Relaxed structures: Ti2CS2

In Ti2CS2, every Ti atom was replaced by Zr or Sn. Each began in the structure of Ti2CS2, and the atoms and the lattice relaxed within its symmetry.

Ti2CS2 (I4/mmm), unstable to distortion according to a learned potential, relaxed in PBE+D3(BJ) (GPAW):
{"group": "I4/mmm", "cell": {"a": 4.052, "c": 10.041}, "sites": [["C", "2b", 0, 0, 0.5], ["S", "4e", 0, 0, 0.1513], ["Ti", "4c", 0, 0.5, 0]]}

Ti2CS2 (I4/mmm), unstable to distortion according to a learned potential, relaxed in LDA (CP2K):
{"group": "I4/mmm", "cell": {"a": 4.005, "c": 10.066}, "sites": [["C", "2b", 0, 0, 0.5], ["S", "4e", 0, 0, 0.1495], ["Ti", "4c", 0, 0.5, 0]]}

Zr2CS2 (I4/mmm), unstable to distortion according to a learned potential, relaxed in PBE+D3(BJ) (GPAW):
{"group": "I4/mmm", "cell": {"a": 4.379, "c": 10.25}, "sites": [["C", "2b", 0, 0, 0.5], ["S", "4e", 0, 0, 0.1524], ["Zr", "4c", 0, 0.5, 0]]}

Zr2CS2 (I4/mmm), unstable to distortion according to a learned potential, relaxed in LDA (CP2K):
{"group": "I4/mmm", "cell": {"a": 4.343, "c": 10.212}, "sites": [["C", "2b", 0, 0, 0.5], ["S", "4e", 0, 0, 0.1514], ["Zr", "4c", 0, 0.5, 0]]}

Zr2CS2 (I4/mmm), held on the lattice of Ti2CS2, relaxed in r2SCAN+D3(BJ) (VASP) (doubtful):
{"group": "I4/mmm", "cell": {"a": 4.048, "c": 10.65}, "sites": [["C", "2b", 0, 0, 0.5], ["S", "4e", 0, 0, 0.1554], ["Zr", "4c", 0, 0.5, 0]]}

Zr2CS2 (I4/mmm), held on the lattice of Ti2CS2, relaxed in PBE+D3(BJ) (GPAW):
{"group": "I4/mmm", "cell": {"a": 4.052, "c": 10.041}, "sites": [["C", "2b", 0, 0, 0.5], ["S", "4e", 0, 0, 0.163], ["Zr", "4c", 0, 0.5, 0]]}

Zr2CS2 (I4/mmm), held on the lattice of Ti2CS2, relaxed in LDA (CP2K):
{"group": "I4/mmm", "cell": {"a": 4.005, "c": 10.067}, "sites": [["C", "2b", 0, 0, 0.5], ["S", "4e", 0, 0, 0.1618], ["Zr", "4c", 0, 0.5, 0]]}
